Relaxed point defects in Ba6Ge4Si2Li5Cu5MgS24 (P1)

Each is one defect in a periodic cell, named by the atoms that it adds and removes. Nearby atoms may have rearranged, and its site needn't be the most stable one. Unless it was free, the lattice is the bulk crystal's, which may come from another functional.

P in place of one S atom (Ba24Cu20Ge16Li20Mg4PS95Si8, charge -1), relaxed in r2SCAN:
188
Lattice="12.5052 -0.0017 -0.0013 6.2491 -10.892 0.0359 -0.0514 0.0739 -31.3814" pbc="T T T"
S 10.683 -8.145 -30.394
S 16.936 -8.145 -30.394
S 7.557 -2.699 -30.413
S 13.81 -2.701 -30.412
Li 10.106 -10.425 -29.902
Li 16.36 -10.425 -29.903
Li 6.98 -4.979 -29.923
Li 13.233 -4.981 -29.926
S 7.948 -10.341 -28.696
S 14.201 -10.342 -28.697
S 4.824 -4.894 -28.714
S 11.077 -4.896 -28.715
Ge 7.05 -1.477 -28.651
Ge 13.302 -1.478 -28.651
Ge 10.175 -6.923 -28.632
Ge 16.426 -6.923 -28.633
S 7.97 -6.694 -28.56
S 14.221 -6.694 -28.56
S 4.845 -1.248 -28.577
S 11.098 -1.248 -28.576
Li 6.938 -8.599 -27.414
Li 13.19 -8.6 -27.415
Li 3.813 -3.153 -27.431
Li 10.066 -3.155 -27.432
S 4.715 -7.929 -26.817
S 10.968 -7.929 -26.816
S 1.591 -2.483 -26.834
S 7.843 -2.484 -26.835
Ba 9.671 -10.814 -25.985
Ba 15.922 -10.816 -25.984
Ba 6.547 -5.369 -26.002
Ba 12.798 -5.37 -26.001
S 7.838 -8.249 -25.065
S 14.091 -8.249 -25.067
S 4.714 -2.802 -25.082
S 10.967 -2.803 -25.084
Li 10.082 -7.602 -24.552
Li 16.336 -7.604 -24.554
Li 6.959 -2.156 -24.571
Li 13.211 -2.157 -24.572
S 11.095 -9.519 -23.365
S 17.35 -9.522 -23.367
S 7.972 -4.074 -23.384
S 14.225 -4.076 -23.384
Ge 7.049 -9.29 -23.282
Ge 13.3 -9.29 -23.285
Ge 3.924 -3.844 -23.3
Ge 10.177 -3.844 -23.303
S 1.698 -0.423 -23.253
S 7.948 -0.424 -23.253
S 4.822 -5.87 -23.235
S 11.073 -5.871 -23.233
Li 6.978 -5.81 -22.082
Li 13.23 -5.811 -22.084
Li 3.855 -0.365 -22.101
Li 10.103 -0.362 -22.1
S 7.54 -8.08 -21.467
S 13.788 -8.082 -21.469
S 4.412 -2.635 -21.483
S 10.664 -2.632 -21.488
Ba 10.671 -7.776 -20.658
Ba 16.927 -7.779 -20.664
Ba 7.549 -2.333 -20.681
Ba 13.8 -2.331 -20.682
S 9.279 -10.635 -19.79
S 15.525 -10.634 -19.789
S 6.154 -5.188 -19.808
S 12.399 -5.184 -19.814
Cu 7.727 -8.993 -19.269
Cu 13.977 -8.989 -19.269
Cu 4.604 -3.544 -19.283
Cu 10.854 -3.539 -19.287
S 8.87 -7.256 -18.107
S 15.121 -7.244 -18.129
Ge 7.52 -5.456 -18.071
Ge 13.766 -5.451 -18.079
S 2.608 -3.646 -18.057
S 8.864 -3.649 -18.058
S 5.751 -1.802 -18.133
S 12.002 -1.8 -18.133
Ge 4.395 -0.007 -18.089
Ge 10.643 -0.004 -18.089
S 5.734 -9.091 -18.046
S 11.988 -9.095 -18.037
Cu 4.584 -7.378 -16.869
Cu 10.846 -7.383 -16.864
Cu 1.471 -1.931 -16.883
Cu 7.727 -1.933 -16.884
S 6.159 -5.722 -16.317
S 12.403 -5.721 -16.322
S 3.033 -0.274 -16.331
S 9.291 -0.284 -16.327
Ba 7.515 -8.572 -15.496
Ba 13.807 -8.565 -15.513
Ba 4.418 -3.127 -15.533
Ba 10.672 -3.125 -15.533
S 16.903 -8.304 -14.688
S 7.551 -2.878 -14.659
S 13.801 -2.881 -14.659
S 10.676 -8.325 -14.638
Cu 6.889 -5.131 -14.153
Cu 13.162 -5.135 -14.171
Cu 10.034 -10.575 -14.149
Cu 16.3 -10.536 -14.139
S 4.765 -5.036 -13.082
S 7.933 -10.503 -13.026
S 14.176 -10.502 -13.023
Si 10.225 -7.042 -12.983
S 11.048 -5.048 -13.043
Si 7.108 -1.601 -12.999
Si 13.357 -1.598 -13.004
Si 16.486 -7.086 -12.939
S 8.102 -6.797 -12.922
S 14.323 -6.783 -12.949
S 4.973 -1.337 -12.938
S 11.224 -1.346 -12.945
Cu 7.013 -8.645 -11.792
Cu 13.357 -8.628 -11.791
Cu 3.971 -3.207 -11.822
Cu 10.213 -3.194 -11.811
P 4.856 -8.144 -11.277
S 11.103 -8.043 -11.292
S 1.728 -2.599 -11.313
S 7.967 -2.624 -11.318
Ba 6.545 -5.503 -10.531
Ba 12.915 -5.456 -10.525
Ba 3.501 0.008 -10.527
Ba 9.764 0.004 -10.509
S 7.999 -8.326 -9.565
S 14.223 -8.321 -9.558
S 4.842 -2.869 -9.59
S 11.11 -2.886 -9.604
Cu 16.535 -7.71 -9.216
Cu 10.225 -7.734 -9.104
Cu 7.091 -2.298 -9.143
Cu 13.346 -2.287 -9.137
S 11.256 -9.562 -7.962
S 8.142 -4.13 -8.022
S 14.392 -4.106 -7.992
S 17.518 -9.549 -7.934
Si 7.161 -9.338 -7.882
Si 13.406 -9.347 -7.884
Si 4.038 -3.89 -7.89
Si 10.287 -3.904 -7.915
S 4.789 -5.915 -7.782
S 11.072 -5.928 -7.83
S 1.675 -0.484 -7.835
S 7.921 -0.491 -7.83
Mg 7.068 -5.904 -6.638
Mg 13.334 -5.913 -6.634
Mg 10.196 -0.458 -6.644
Mg 3.931 -0.45 -6.643
S 7.621 -8.229 -6.156
S 13.855 -8.245 -6.152
S 4.482 -2.771 -6.17
S 10.732 -2.795 -6.189
Ba 10.698 -7.822 -4.997
Ba 16.952 -7.842 -5.002
Ba 7.569 -2.395 -5.02
Ba 13.815 -2.397 -5.017
S 9.48 -10.703 -4.382
S 15.734 -10.718 -4.383
S 6.368 -5.262 -4.411
S 12.618 -5.26 -4.416
S 8.896 -7.234 -2.574
S 15.147 -7.24 -2.576
Ge 7.667 -5.421 -2.559
Ge 13.921 -5.424 -2.565
S 5.767 -1.789 -2.599
S 12.02 -1.794 -2.593
Ge 10.788 -10.868 -2.534
Ge 17.041 -10.871 -2.535
S 5.79 -9.075 -2.496
S 12.041 -9.073 -2.5
S 2.664 -3.624 -2.517
S 8.918 -3.624 -2.517
Li 4.627 -7.262 -1.304
Li 10.88 -7.263 -1.302
Li 1.5 -1.816 -1.319
Li 7.752 -1.815 -1.323
S 6.298 -5.633 -0.818
S 12.552 -5.633 -0.823
S 3.171 -0.189 -0.83
S 9.425 -0.19 -0.83
Ba 7.607 -8.53 0.016
Ba 13.861 -8.53 0.015
Ba 4.482 -3.082 -0.004
Ba 10.735 -3.084 -0.001

P in place of one S atom (Ba24Cu20Ge16Li20Mg4PS95Si8, charge +1), relaxed in r2SCAN:
188
Lattice="12.5052 -0.0017 -0.0013 6.2491 -10.892 0.0359 -0.0514 0.0739 -31.3814" pbc="T T T"
Ba 4.424 -3.017 -31.366
Ba 10.677 -3.017 -31.366
Ba 7.55 -8.462 -31.349
Ba 13.803 -8.462 -31.349
S 10.678 -8.149 -30.39
S 16.931 -8.149 -30.39
S 7.552 -2.704 -30.406
S 13.805 -2.704 -30.408
Li 10.106 -10.429 -29.9
Li 16.36 -10.429 -29.897
Li 6.98 -4.984 -29.917
Li 13.233 -4.984 -29.919
S 7.946 -10.344 -28.694
S 14.199 -10.346 -28.694
S 4.822 -4.898 -28.711
S 11.075 -4.899 -28.712
Ge 10.17 -6.924 -28.629
Ge 16.423 -6.925 -28.629
S 7.967 -6.698 -28.555
S 14.219 -6.699 -28.556
Ge 7.045 -1.478 -28.646
Ge 13.299 -1.479 -28.647
S 4.841 -1.253 -28.573
S 11.095 -1.253 -28.572
Li 6.932 -8.603 -27.417
Li 13.184 -8.604 -27.418
Li 3.808 -3.157 -27.433
Li 10.06 -3.158 -27.434
S 4.715 -7.929 -26.811
S 10.967 -7.929 -26.812
S 1.591 -2.482 -26.829
S 7.843 -2.483 -26.829
Ba 9.668 -10.809 -26.005
Ba 15.92 -10.81 -26.003
Ba 6.543 -5.363 -26.022
Ba 12.797 -5.364 -26.023
S 14.09 -8.238 -25.052
S 4.713 -2.79 -25.065
S 10.965 -2.792 -25.067
S 7.837 -8.237 -25.047
Li 10.088 -7.596 -24.565
Li 16.341 -7.599 -24.566
Li 6.965 -2.152 -24.582
Li 13.216 -2.152 -24.584
S 11.093 -9.518 -23.361
S 17.346 -9.521 -23.36
S 7.97 -4.073 -23.376
S 14.223 -4.073 -23.379
Ge 7.045 -9.293 -23.287
Ge 13.297 -9.294 -23.292
Ge 3.921 -3.846 -23.303
Ge 10.174 -3.846 -23.304
S 4.821 -5.868 -23.225
S 11.074 -5.868 -23.225
S 1.697 -0.422 -23.242
S 7.948 -0.424 -23.241
Li 6.98 -5.816 -22.104
Li 13.236 -5.819 -22.107
Li 3.861 -0.375 -22.127
Li 10.108 -0.37 -22.121
S 7.526 -8.081 -21.453
S 13.778 -8.085 -21.458
S 4.402 -2.638 -21.468
S 10.654 -2.633 -21.472
Ba 10.657 -7.776 -20.71
Ba 16.908 -7.78 -20.715
Ba 7.532 -2.335 -20.725
Ba 13.785 -2.334 -20.728
S 9.262 -10.64 -19.782
S 15.508 -10.641 -19.767
S 6.132 -5.194 -19.79
S 12.386 -5.189 -19.801
Cu 7.722 -8.988 -19.286
Cu 13.968 -8.984 -19.285
Cu 4.593 -3.539 -19.291
Cu 10.846 -3.537 -19.3
S 8.87 -7.247 -18.116
S 15.116 -7.247 -18.124
Ge 7.512 -5.448 -18.075
Ge 13.758 -5.448 -18.081
S 8.855 -3.641 -18.052
S 5.75 -1.801 -18.127
S 11.998 -1.803 -18.131
Ge 4.384 -0.005 -18.098
Ge 10.642 -0.004 -18.092
S 5.726 -9.085 -18.047
S 11.973 -9.091 -18.043
S 2.598 -3.642 -18.049
Cu 4.585 -7.361 -16.898
Cu 10.84 -7.374 -16.882
Cu 1.459 -1.929 -16.89
Cu 7.713 -1.924 -16.883
S 6.161 -5.734 -16.3
S 12.406 -5.733 -16.31
S 3.032 -0.288 -16.326
S 9.307 -0.293 -16.303
Ba 4.417 -3.13 -15.55
Ba 10.668 -3.142 -15.552
Ba 7.537 -8.585 -15.543
Ba 13.778 -8.596 -15.541
S 16.896 -8.302 -14.702
S 7.553 -2.884 -14.653
S 13.79 -2.884 -14.662
S 10.665 -8.329 -14.649
Cu 10.045 -10.582 -14.157
Cu 13.158 -5.133 -14.17
Cu 16.314 -10.518 -14.123
Cu 6.881 -5.131 -14.143
S 4.784 -5.043 -13.052
S 7.94 -10.511 -13.041
S 14.179 -10.5 -13.019
Si 10.222 -7.064 -12.985
Si 16.465 -7.052 -12.997
S 14.317 -6.792 -12.957
S 11.026 -5.062 -13.049
Si 7.108 -1.601 -12.999
Si 13.356 -1.61 -12.999
S 8.079 -6.815 -12.93
S 4.974 -1.342 -12.942
S 11.224 -1.344 -12.938
Cu 6.991 -8.692 -11.82
Cu 13.342 -8.639 -11.787
Cu 3.983 -3.217 -11.809
Cu 10.22 -3.203 -11.808
P 4.899 -8.094 -11.313
S 11.091 -8.06 -11.296
S 1.73 -2.609 -11.317
S 7.977 -2.611 -11.314
Ba 12.885 -5.462 -10.498
Ba 6.657 -5.445 -10.484
Ba 3.517 -0.012 -10.501
Ba 9.755 -0.038 -10.472
S 7.98 -8.346 -9.593
S 14.231 -8.33 -9.591
S 4.853 -2.886 -9.611
S 11.112 -2.888 -9.611
Cu 16.561 -7.701 -9.289
Cu 10.209 -7.737 -9.098
Cu 7.093 -2.288 -9.125
Cu 13.35 -2.292 -9.13
S 11.264 -9.563 -7.981
S 17.517 -9.559 -7.958
S 8.147 -4.114 -7.995
S 14.398 -4.127 -8.014
Si 7.158 -9.355 -7.885
Si 13.414 -9.348 -7.891
Si 4.037 -3.911 -7.909
Si 10.296 -3.903 -7.905
S 4.805 -5.942 -7.831
S 11.061 -5.934 -7.831
S 1.682 -0.493 -7.848
S 7.924 -0.491 -7.834
Mg 7.075 -5.908 -6.607
Mg 13.327 -5.907 -6.612
Mg 3.945 -0.459 -6.627
Mg 10.198 -0.455 -6.615
S 7.635 -8.242 -6.179
S 13.877 -8.242 -6.178
S 4.496 -2.8 -6.198
S 10.755 -2.794 -6.193
Ba 7.574 -2.39 -4.954
Ba 13.831 -2.388 -4.956
Ba 10.707 -7.841 -4.939
Ba 16.96 -7.84 -4.938
S 9.487 -10.712 -4.39
S 15.729 -10.711 -4.381
S 6.362 -5.265 -4.41
S 12.616 -5.264 -4.412
S 8.881 -7.254 -2.579
S 15.133 -7.253 -2.579
S 5.754 -1.811 -2.592
S 12.005 -1.808 -2.596
Ge 10.786 -10.882 -2.525
Ge 17.035 -10.882 -2.521
S 5.793 -9.093 -2.492
S 12.046 -9.093 -2.494
Ge 7.663 -5.435 -2.544
Ge 13.915 -5.434 -2.545
S 2.668 -3.642 -2.514
S 8.922 -3.644 -2.514
Li 4.616 -7.276 -1.288
Li 10.869 -7.277 -1.289
Li 1.49 -1.829 -1.307
Li 7.743 -1.831 -1.305
S 6.288 -5.642 -0.819
S 12.539 -5.641 -0.82
S 3.162 -0.196 -0.835
S 9.415 -0.198 -0.829

P in place of one S atom (Ba24Cu20Ge16Li20Mg4PS95Si8, atomic moments summing to 0.7 μB), loosely relaxed in r2SCAN:
188
Lattice="12.5052 -0.0017 -0.0013 6.2491 -10.892 0.0359 -0.0514 0.0739 -31.3814" pbc="T T T"
Ba 4.426 -3.014 -31.365
Ba 10.679 -3.015 -31.365
Ba 7.554 -8.454 -31.348
Ba 13.808 -8.455 -31.35
S 10.683 -8.147 -30.39
S 16.935 -8.148 -30.391
S 7.556 -2.701 -30.407
S 13.808 -2.702 -30.408
Li 10.106 -10.424 -29.899
Li 16.359 -10.424 -29.897
Li 6.981 -4.979 -29.917
Li 13.234 -4.98 -29.918
S 7.946 -10.342 -28.697
S 14.199 -10.343 -28.698
S 4.822 -4.896 -28.714
S 11.076 -4.896 -28.715
Ge 10.172 -6.921 -28.631
Ge 16.425 -6.923 -28.631
S 7.968 -6.695 -28.559
S 14.22 -6.696 -28.561
Ge 7.047 -1.476 -28.648
Ge 13.3 -1.477 -28.648
S 11.096 -1.251 -28.578
S 4.843 -1.249 -28.578
Li 6.936 -8.601 -27.415
Li 13.189 -8.602 -27.416
Li 3.813 -3.155 -27.432
Li 10.065 -3.156 -27.433
S 4.715 -7.929 -26.819
S 10.968 -7.929 -26.82
S 1.592 -2.483 -26.836
S 7.844 -2.484 -26.837
Ba 9.669 -10.813 -25.989
Ba 15.921 -10.814 -25.989
Ba 6.545 -5.367 -26.007
Ba 12.798 -5.367 -26.008
S 7.838 -8.245 -25.065
S 14.091 -8.246 -25.066
S 4.714 -2.798 -25.081
S 10.966 -2.8 -25.083
Li 10.084 -7.599 -24.561
Li 16.337 -7.601 -24.561
Li 6.96 -2.155 -24.578
Li 13.212 -2.154 -24.579
S 11.095 -9.521 -23.373
S 17.349 -9.524 -23.373
S 7.971 -4.076 -23.39
S 14.224 -4.076 -23.391
Ge 7.048 -9.289 -23.286
Ge 13.3 -9.291 -23.288
Ge 3.923 -3.844 -23.303
Ge 10.176 -3.844 -23.305
S 1.7 -0.421 -23.257
S 7.951 -0.423 -23.257
S 4.825 -5.867 -23.24
S 11.077 -5.868 -23.241
Li 6.979 -5.811 -22.092
Li 13.233 -5.812 -22.095
Li 3.857 -0.367 -22.113
Li 10.105 -0.365 -22.109
S 7.533 -8.079 -21.467
S 13.784 -8.081 -21.469
S 4.409 -2.635 -21.482
S 10.66 -2.632 -21.485
Ba 10.667 -7.778 -20.681
Ba 16.92 -7.782 -20.684
Ba 7.543 -2.335 -20.697
Ba 13.795 -2.333 -20.7
S 9.271 -10.638 -19.791
S 15.517 -10.64 -19.782
S 6.145 -5.191 -19.802
S 12.397 -5.187 -19.81
Cu 7.728 -8.987 -19.278
Cu 13.975 -8.987 -19.277
Cu 4.602 -3.539 -19.288
Cu 10.853 -3.538 -19.293
S 5.73 -9.089 -18.052
S 8.871 -7.244 -18.118
S 15.119 -7.242 -18.13
Ge 7.518 -5.448 -18.078
Ge 13.766 -5.448 -18.084
S 2.604 -3.642 -18.057
S 8.859 -3.643 -18.059
S 5.752 -1.797 -18.132
S 12.002 -1.797 -18.136
Ge 4.392 -0.005 -18.101
Ge 10.645 -0.004 -18.096
S 11.979 -9.09 -18.046
Cu 4.585 -7.369 -16.891
Cu 10.842 -7.374 -16.876
Cu 1.468 -1.927 -16.89
Cu 7.722 -1.928 -16.886
S 6.162 -5.728 -16.31
S 12.407 -5.725 -16.319
S 3.038 -0.281 -16.332
S 9.298 -0.286 -16.321
Ba 4.42 -3.129 -15.557
Ba 10.674 -3.128 -15.558
Ba 7.534 -8.582 -15.55
Ba 13.792 -8.585 -15.548
S 16.903 -8.307 -14.693
S 7.554 -2.882 -14.652
S 13.8 -2.878 -14.658
S 10.672 -8.325 -14.645
Cu 10.043 -10.575 -14.16
Cu 6.885 -5.129 -14.154
Cu 13.152 -5.126 -14.177
Cu 16.303 -10.531 -14.139
S 7.937 -10.504 -13.036
S 14.177 -10.498 -13.022
Si 10.222 -7.057 -12.986
Si 16.459 -7.05 -13.006
S 14.314 -6.789 -12.961
S 11.025 -5.055 -13.05
S 4.783 -5.042 -13.049
Si 7.107 -1.6 -13.002
Si 13.356 -1.605 -13.001
S 8.083 -6.812 -12.928
S 4.973 -1.342 -12.943
S 11.223 -1.343 -12.938
Cu 6.98 -8.676 -11.829
Cu 13.344 -8.638 -11.791
Cu 3.978 -3.208 -11.81
Cu 10.217 -3.201 -11.809
P 4.894 -8.076 -11.296
S 11.095 -8.05 -11.293
S 1.729 -2.599 -11.31
S 7.975 -2.603 -11.308
Ba 12.891 -5.453 -10.516
Ba 6.659 -5.429 -10.494
Ba 3.514 -0.003 -10.516
Ba 9.75 -0.034 -10.487
S 7.983 -8.332 -9.578
S 14.229 -8.328 -9.58
S 4.851 -2.874 -9.597
S 11.109 -2.881 -9.602
Cu 16.552 -7.706 -9.265
Cu 10.215 -7.732 -9.101
Cu 7.093 -2.282 -9.123
Cu 13.349 -2.285 -9.129
S 11.263 -9.556 -7.971
S 8.145 -4.107 -7.986
S 14.396 -4.114 -8.001
S 17.517 -9.554 -7.948
Si 7.16 -9.345 -7.879
Si 13.412 -9.342 -7.884
Si 4.038 -3.901 -7.901
Si 10.294 -3.898 -7.901
S 4.802 -5.932 -7.814
S 11.064 -5.928 -7.823
S 1.681 -0.484 -7.835
S 7.926 -0.485 -7.823
Mg 7.073 -5.904 -6.616
Mg 13.33 -5.904 -6.621
Mg 3.944 -0.454 -6.633
Mg 10.199 -0.455 -6.622
S 7.622 -8.237 -6.159
S 13.871 -8.237 -6.162
S 4.489 -2.791 -6.181
S 10.747 -2.792 -6.18
Ba 10.702 -7.837 -4.961
Ba 16.953 -7.842 -4.959
Ba 7.57 -2.387 -4.979
Ba 13.824 -2.387 -4.981
S 9.481 -10.706 -4.387
S 15.727 -10.709 -4.38
S 6.363 -5.26 -4.405
S 12.619 -5.26 -4.409
S 8.886 -7.241 -2.562
S 15.139 -7.242 -2.563
S 5.761 -1.795 -2.574
S 12.014 -1.798 -2.576
Ge 10.787 -10.87 -2.532
Ge 17.037 -10.875 -2.529
S 5.794 -9.086 -2.477
S 12.048 -9.083 -2.478
Ge 7.664 -5.424 -2.547
Ge 13.917 -5.425 -2.548
S 2.67 -3.634 -2.502
S 8.922 -3.634 -2.502
Li 4.623 -7.267 -1.29
Li 10.876 -7.267 -1.29
Li 1.5 -1.821 -1.307
Li 7.753 -1.821 -1.307
S 6.293 -5.634 -0.813
S 12.545 -5.634 -0.815
S 3.171 -0.187 -0.83
S 9.424 -0.19 -0.826
